Relaxed structures: HfPdCuIn

In HfPdCuIn, a fraction x of the Cu atoms was replaced by Au. Every composition used one cell of 12 atoms with 3 of these sites, and the atoms and the lattice relaxed.

HfPdCuIn (Imm2), relaxed in r2SCAN (our DFT code):
{"group": "Imm2", "cell": {"a": 4.561, "b": 4.564, "c": 6.468}, "sites": [["Cu", "2b", 0, 0.5, 0.2496], ["Hf", "2a", 0, 0, 0], ["In", "2a", 0, 0, 0.5001], ["Pd", "2b", 0, 0.5, 0.7503]]}

HfPdCuIn (Imm2), relaxed in PBEsol (our DFT code):
{"group": "Imm2", "cell": {"a": 4.535, "b": 4.538, "c": 6.428}, "sites": [["Cu", "2b", 0, 0.5, 0.2497], ["Hf", "2a", 0, 0, 0], ["In", "2a", 0, 0, 0.5001], ["Pd", "2b", 0, 0.5, 0.7502]]}

HfPdCuIn (Imm2), relaxed in vdW-DF2 (VASP):
{"group": "Imm2", "cell": {"a": 4.718, "b": 4.722, "c": 6.681}, "sites": [["Cu", "2b", 0, 0.5, 0.7502], ["Hf", "2a", 0, 0, 0], ["In", "2a", 0, 0, 0.5], ["Pd", "2b", 0, 0.5, 0.2498]]}

HfPdCuIn (Imm2), relaxed in r2SCAN+SOC (our DFT code):
{"group": "Imm2", "cell": {"a": 4.558, "b": 4.561, "c": 6.467}, "sites": [["Cu", "2b", 0, 0.5, 0.2497], ["Hf", "2a", 0, 0, 0], ["In", "2a", 0, 0, 0.5], ["Pd", "2b", 0, 0.5, 0.7502]]}

Hf3Pd3Cu2AuIn3 (Imm2), relaxed in PBEsol (our DFT code):
{"group": "Imm2", "cell": {"a": 4.574, "b": 13.714, "c": 6.515}, "sites": [["Au", "2b", 0, 0.5, 0.749], ["Cu", "4d", 0, 0.1664, 0.7513], ["Hf", "2a", 0, 0, 0.9942], ["Hf", "4d", 0, 0.3314, 0.0026], ["In", "2a", 0, 0, 0.5119], ["In", "4d", 0, 0.3287, 0.4944], ["Pd", "2b", 0, 0.5, 0.2548], ["Pd", "4d", 0, 0.166, 0.2467]]}

Hf3Pd3Cu2AuIn3 (Imm2), relaxed in vdW-DF2 (VASP):
{"group": "Imm2", "cell": {"a": 4.763, "b": 14.277, "c": 6.781}, "sites": [["Au", "2b", 0, 0.5, 0.7488], ["Cu", "4d", 0, 0.1665, 0.7519], ["Hf", "2a", 0, 0, 0.9954], ["Hf", "4d", 0, 0.3319, 0.002], ["In", "2a", 0, 0, 0.5147], ["In", "4d", 0, 0.3276, 0.4933], ["Pd", "2b", 0, 0.5, 0.2574], ["Pd", "4d", 0, 0.1668, 0.2445]]}

Hf3Pd3Cu2AuIn3 (Imm2), relaxed in r2SCAN+SOC (our DFT code):
{"group": "Imm2", "cell": {"a": 4.6, "b": 13.8, "c": 6.543}, "sites": [["Au", "2b", 0, 0.5, 0.7495], ["Cu", "4d", 0, 0.1661, 0.7515], ["Hf", "2a", 0, 0, 0.9956], ["Hf", "4d", 0, 0.3317, 0.0019], ["In", "2a", 0, 0, 0.5118], ["In", "4d", 0, 0.3288, 0.4945], ["Pd", "2b", 0, 0.5, 0.2553], ["Pd", "4d", 0, 0.167, 0.246]]}

Hf3Pd3Cu2AuIn3 (Imm2), relaxed in HSE06 (our DFT code):
{"group": "Imm2", "cell": {"a": 4.614, "b": 13.836, "c": 6.568}, "sites": [["Au", "2b", 0, 0.5, 0.2508], ["Cu", "4d", 0, 0.1663, 0.2489], ["Hf", "2a", 0, 0, 0.0038], ["Hf", "4d", 0, 0.3318, 0.9984], ["In", "2a", 0, 0, 0.4888], ["In", "4d", 0, 0.3292, 0.5051], ["Pd", "2b", 0, 0.5, 0.7449], ["Pd", "4d", 0, 0.1673, 0.7535]]}

Hf3Pd3CuAu2In3 (Imm2), relaxed in PBEsol (our DFT code):
{"group": "Imm2", "cell": {"a": 4.619, "b": 13.849, "c": 6.565}, "sites": [["Au", "4d", 0, 0.3325, 0.7483], ["Cu", "2a", 0, 0, 0.7554], ["Hf", "2b", 0, 0.5, 0.0049], ["Hf", "4d", 0, 0.165, 0.9972], ["In", "2b", 0, 0.5, 0.4881], ["In", "4d", 0, 0.1601, 0.5066], ["Pd", "2a", 0, 0, 0.2408], ["Pd", "4d", 0, 0.3327, 0.2532]]}

HfPdAuIn (Imm2), relaxed in r2SCAN (our DFT code):
{"group": "Imm2", "cell": {"a": 4.702, "b": 4.706, "c": 6.611}, "sites": [["Au", "2b", 0, 0.5, 0.7505], ["Hf", "2a", 0, 0, 0.0001], ["In", "2a", 0, 0, 0.5001], ["Pd", "2b", 0, 0.5, 0.2493]]}

HfPdAuIn (Imm2), relaxed in PBEsol (our DFT code):
{"group": "Imm2", "cell": {"a": 4.671, "b": 4.675, "c": 6.574}, "sites": [["Au", "2b", 0, 0.5, 0.2495], ["Hf", "2a", 0, 0, 0], ["In", "2a", 0, 0, 0.4999], ["Pd", "2b", 0, 0.5, 0.7506]]}

HfPdAuIn (Imm2), relaxed in r2SCAN+SOC (our DFT code):
{"group": "Imm2", "cell": {"a": 4.701, "b": 4.703, "c": 6.593}, "sites": [["Au", "2b", 0, 0.5, 0.7504], ["Hf", "2a", 0, 0, 0.0001], ["In", "2a", 0, 0, 0.5001], ["Pd", "2b", 0, 0.5, 0.2494]]}

HfPdAuIn (Imm2), relaxed in HSE06 (our DFT code):
{"group": "Imm2", "cell": {"a": 4.696, "b": 4.701, "c": 6.649}, "sites": [["Au", "2b", 0, 0.5, 0.7506], ["Hf", "2a", 0, 0, 0.0001], ["In", "2a", 0, 0, 0.5001], ["Pd", "2b", 0, 0.5, 0.2492]]}
